Relaxed structures from a DFT study of gaseous HfCl2(NH2); name: amidodichlorohafnium

They can include metastable forms and fragments. An ion may have rearranged or come apart. Learned potentials proposed many of the starting structures.

The neutral form of HfCl2(NH2) (2 Cl, 2 H, 1 Hf and 1 N atoms, doublet), relaxed in ωB97X-D3(BJ):
6
pbc="F F F"
Hf 0.371 0.62 -0.465
Cl -0.315 2.812 0.019
Cl 1.946 -0.085 -2.057
N -0.497 -0.831 0.62
H -0.312 -1.823 0.54
H -1.193 -0.692 1.343

The cation of HfCl2(NH2) (2 Cl, 2 H, 1 Hf and 1 N atoms, charge +1, singlet), relaxed in ωB97X-D3(BJ):
6
pbc="F F F"
Hf -0.106 0.591 -0.759
Cl -0.34 2.606 0.269
Cl 1.824 0.202 -1.898
N -0.432 -0.854 0.515
H -0.015 -1.781 0.475
H -0.931 -0.764 1.398

The anion of HfCl2(NH2) (2 Cl, 2 H, 1 Hf and 1 N atoms, charge -1, singlet), relaxed in ωB97X-D3(BJ):
6
pbc="F F F"
Hf -0.78 0.039 -0.308
Cl -2.271 -1.796 0.162
Cl -1.384 2 -1.572
N 1.121 -0.064 0.435
H 1.409 0.3 1.335
H 1.906 -0.479 -0.052
